Relaxed structures from a DFT study of the reaction O-H* + AlBr3 → O-AlBr2* + HBr (first ligand exchange) on hydroxylated α-Al2O3(0001), with 15.3 bridging OH per nm²

They can include metastable forms and reference structures, such as a clean host or a free molecule. Learned potentials proposed many of the starting structures, and made any amorphous part.

A slab (Al50Br2H20O84), relaxed in r2SCAN+rVV10 with the first 35 atoms held:
156
Lattice="12.5758 0 0 -6.2879 10.891 0 0 0 22.5" pbc="T T F"
Al 0.001 0 6
Al 8.085 1.556 6
Al 3.594 3.112 6
Al -0.897 4.668 6
Al 7.187 6.224 6
Al 2.696 7.78 6
Al -1.796 9.335 6
O 11.002 0.59 6.137
O 1.299 1.069 6.137
O 3.871 1.453 6.137
O 6.511 2.146 6.137
O 9.383 2.625 6.137
O -0.621 3.009 6.137
O 2.019 3.702 6.137
O 4.892 4.181 6.137
O 7.464 4.565 6.137
O -2.472 5.258 6.137
O 0.401 5.737 6.137
O 2.972 6.121 6.137
O 5.612 6.814 6.137
O -4.091 7.293 6.137
O -1.519 7.677 6.137
O 1.121 8.369 6.137
O 3.994 8.848 6.137
O 6.565 9.233 6.137
O -3.37 9.925 6.137
O -0.498 10.404 6.137
O 2.074 10.788 6.137
Al 5.39 1.038 7.002
Al 0.899 2.594 7.002
Al 8.984 4.149 7.002
Al 4.492 5.705 7.002
Al 0.001 7.261 7.002
Al -4.49 8.817 7.002
Al 3.594 10.373 7.002
Al 2.695 0.517 7.279
Al 10.778 2.075 7.281
Al 6.292 3.63 7.282
Al 1.795 5.187 7.276
Al -2.695 6.742 7.281
Al 5.393 8.299 7.282
Al 0.899 9.858 7.282
O 4.28 0.067 8.283
O 6.79 0.56 8.283
O 9.599 0.932 8.28
O -0.215 1.619 8.281
O 2.299 2.11 8.267
O 5.111 2.49 8.278
O 7.868 3.175 8.283
O 10.381 3.666 8.275
O 0.612 4.048 8.278
O 3.376 4.735 8.282
O 5.888 5.226 8.279
O 8.698 5.598 8.277
O -1.117 6.294 8.274
O 1.403 6.79 8.28
O 4.205 7.154 8.283
O 6.97 7.844 8.277
O -3.09 8.34 8.277
O -0.281 8.717 8.285
O 2.475 9.403 8.286
O 4.992 9.894 8.279
O -4.773 10.267 8.275
Al 3.6 3.098 9.133
Al 8.089 1.557 9.16
Al -0.914 4.668 9.156
Al 7.191 6.222 9.154
Al 2.697 7.789 9.151
Al -1.802 9.339 9.156
Al -6.282 10.884 9.156
Al 5.396 1.032 9.623
Al 0.883 2.571 9.598
Al 8.978 4.149 9.622
Al 4.502 5.706 9.604
Al -0.013 7.288 9.6
Al -4.488 8.819 9.612
Al 3.6 10.383 9.618
O 2.214 3.573 10.419
O 0.206 5.663 10.432
O 8.366 0.123 10.468
O 11.193 0.486 10.471
O 1.121 0.958 10.459
O 3.872 1.675 10.462
O 6.692 2.034 10.481
O 9.203 2.522 10.474
O -0.602 3.244 10.471
O 4.692 4.082 10.478
O 7.451 4.785 10.465
O -2.28 5.137 10.459
O 2.955 6.344 10.472
O 5.797 6.705 10.459
O 8.295 7.182 10.455
O -1.523 7.905 10.465
O 1.306 8.242 10.507
O 3.818 8.737 10.461
O 6.572 9.46 10.459
O -3.18 9.817 10.464
O -0.67 10.29 10.482
Al 1.758 5.14 11.193
Al 2.702 0.515 11.413
Al 10.795 2.091 11.411
Al 6.287 3.629 11.418
Al -2.713 6.724 11.374
Al 5.423 8.308 11.39
Al 0.919 9.858 11.401
Al -0.013 0.031 11.73
Al 8.071 1.583 11.735
Al 3.575 3.122 11.702
Al 7.156 6.239 11.731
Al 2.735 7.806 11.734
Al -1.813 9.344 11.725
Al -0.864 4.697 11.764
O 4.269 7.313 12.546
O 6.942 0.435 12.612
O 9.613 1.115 12.579
O -0.407 1.552 12.624
O 2.423 2.035 12.564
O 5.084 2.689 12.589
O 7.656 3.1 12.631
O -2.001 3.569 12.622
O 0.706 4.393 12.582
O 3.129 4.744 12.569
O 6.009 5.122 12.601
H 3.908 5.342 12.599
O 8.689 5.748 12.552
O -1.387 6.21 12.59
O 6.782 7.772 12.615
O -2.963 8.226 12.585
H 7.549 8.369 12.645
O -0.265 8.837 12.627
O 2.295 9.325 12.615
O 5.145 9.784 12.597
O -4.762 10.45 12.574
O -2.211 10.864 12.625
H 4.809 0.608 12.681
H 0.352 2.156 12.669
H 8.395 3.731 12.664
H 3.036 9.952 12.664
H -0.773 6.927 12.77
O 1.718 6.733 12.864
H 0.984 7.306 13.142
H 7.302 0.193 13.469
H 9.78 1.357 13.49
H 2.635 1.938 13.5
H 5.161 2.906 13.52
H -1.649 3.335 13.485
H 6.314 4.873 13.476
H 8.917 5.923 13.465
H 4.413 7.504 13.473
H -2.683 7.979 13.469
H -0.2 9.209 13.512
H 5.493 9.521 13.452
H -4.585 10.68 13.487
Al 1.67 5.101 13.867
Br 2.878 3.744 15.411
Br 0.273 6.133 15.488

A slab (Al50Br2H20O84), relaxed in r2SCAN+rVV10 with the first 35 atoms held:
156
Lattice="12.5758 0 0 -6.2879 10.891 0 0 0 22.5" pbc="T T F"
Al 0.001 0 6
Al 8.085 1.556 6
Al 3.594 3.112 6
Al -0.897 4.668 6
Al 7.187 6.224 6
Al 2.696 7.78 6
Al -1.796 9.335 6
O 11.002 0.59 6.137
O 1.299 1.069 6.137
O 3.871 1.453 6.137
O 6.511 2.146 6.137
O 9.383 2.625 6.137
O -0.621 3.009 6.137
O 2.019 3.702 6.137
O 4.892 4.181 6.137
O 7.464 4.565 6.137
O -2.472 5.258 6.137
O 0.401 5.737 6.137
O 2.972 6.121 6.137
O 5.612 6.814 6.137
O -4.091 7.293 6.137
O -1.519 7.677 6.137
O 1.121 8.369 6.137
O 3.994 8.848 6.137
O 6.565 9.233 6.137
O -3.37 9.925 6.137
O -0.498 10.404 6.137
O 2.074 10.789 6.137
Al 5.391 1.038 7.002
Al 0.899 2.594 7.002
Al 8.984 4.149 7.002
Al 4.492 5.705 7.002
Al 0.001 7.261 7.002
Al -4.491 8.817 7.002
Al 3.594 10.373 7.002
Al 2.694 0.516 7.282
Al 10.778 2.071 7.282
Al 6.292 3.629 7.281
Al 1.798 5.191 7.274
Al -2.696 6.745 7.278
Al 5.391 8.298 7.283
Al 0.901 9.856 7.281
O 4.273 0.071 8.285
O 6.787 0.559 8.279
O 9.601 0.932 8.281
O -0.215 1.62 8.286
O 2.295 2.116 8.285
O 5.108 2.49 8.285
O 7.872 3.172 8.284
O 10.384 3.664 8.279
O 0.614 4.042 8.283
O 3.381 4.726 8.276
O 5.895 5.22 8.28
O 8.702 5.595 8.278
O -1.123 6.293 8.265
O 1.4 6.786 8.273
O 4.214 7.154 8.27
O 6.974 7.843 8.279
O -3.094 8.342 8.275
O -0.29 8.717 8.278
O 2.477 9.403 8.277
O 4.993 9.895 8.28
O -4.777 10.27 8.281
Al 3.6 3.109 9.141
Al -0.913 4.671 9.135
Al 8.09 1.548 9.159
Al 7.198 6.222 9.155
Al 2.705 7.791 9.161
Al -1.807 9.34 9.158
Al 6.286 10.883 9.161
Al 5.392 1.034 9.618
Al 0.89 2.578 9.605
Al 8.98 4.138 9.621
Al 4.519 5.707 9.597
Al -0.019 7.294 9.589
Al -4.497 8.811 9.617
Al 3.593 10.366 9.627
O 0.175 5.639 10.4
O 2.989 6.331 10.414
O 8.358 0.117 10.464
O 11.19 0.477 10.483
O 1.109 0.963 10.48
O 3.857 1.683 10.471
O 6.696 2.033 10.469
O 9.207 2.517 10.482
O -0.602 3.223 10.493
O 2.216 3.614 10.469
O 4.7 4.082 10.491
O 7.465 4.781 10.468
O -2.284 5.131 10.467
O 5.812 6.694 10.455
O 8.31 7.179 10.465
O -1.529 7.903 10.457
O 1.302 8.238 10.465
O 3.798 8.729 10.461
O 6.559 9.447 10.466
O -3.191 9.813 10.469
O -0.686 10.296 10.471
Al 1.756 5.265 11.168
Al 2.684 0.509 11.394
Al 10.784 2.063 11.43
Al 6.307 3.624 11.403
Al -2.682 6.734 11.394
Al 5.373 8.271 11.405
Al 0.909 9.84 11.395
Al 8.061 1.566 11.736
Al 3.605 3.119 11.713
Al -0.9 4.679 11.713
Al 7.175 6.239 11.727
Al -1.816 9.359 11.735
Al 6.254 10.861 11.737
Al 2.643 7.746 11.783
H 1.055 3.364 12.543
O 0.766 4.295 12.538
O 4.225 7.29 12.519
O 4.047 0.002 12.62
O 6.931 0.433 12.606
O 9.593 1.105 12.576
O 2.382 2.069 12.592
O 5.123 2.631 12.563
O 7.66 3.093 12.631
O -1.965 3.554 12.639
O 6.028 5.11 12.603
O 8.721 5.755 12.567
O -1.276 6.2 12.599
O 1.598 6.52 12.576
H -0.537 6.832 12.62
O 6.771 7.752 12.62
O -2.933 8.214 12.611
H 7.52 8.367 12.649
O -0.274 8.864 12.56
O 2.253 9.293 12.626
O 5.112 9.74 12.593
O -4.764 10.445 12.57
H 4.803 0.611 12.662
O -0.483 1.437 12.689
H 8.404 3.717 12.669
H 3.032 9.872 12.672
O 3.278 4.598 12.798
H 4.065 5.189 12.772
H 0.252 1.915 13.075
H 7.286 0.157 13.454
H 9.784 1.284 13.496
H 2.639 1.87 13.499
H 5.301 2.825 13.484
H -1.645 3.358 13.525
H 6.346 4.879 13.479
H 8.881 5.983 13.483
H 4.304 7.351 13.48
H -2.573 7.951 13.462
H -0.057 9.025 13.479
H 5.382 9.462 13.471
H -4.563 10.568 13.496
Al 1.917 5.32 13.843
Br 1.009 3.796 15.434
Br 3.116 6.618 15.438
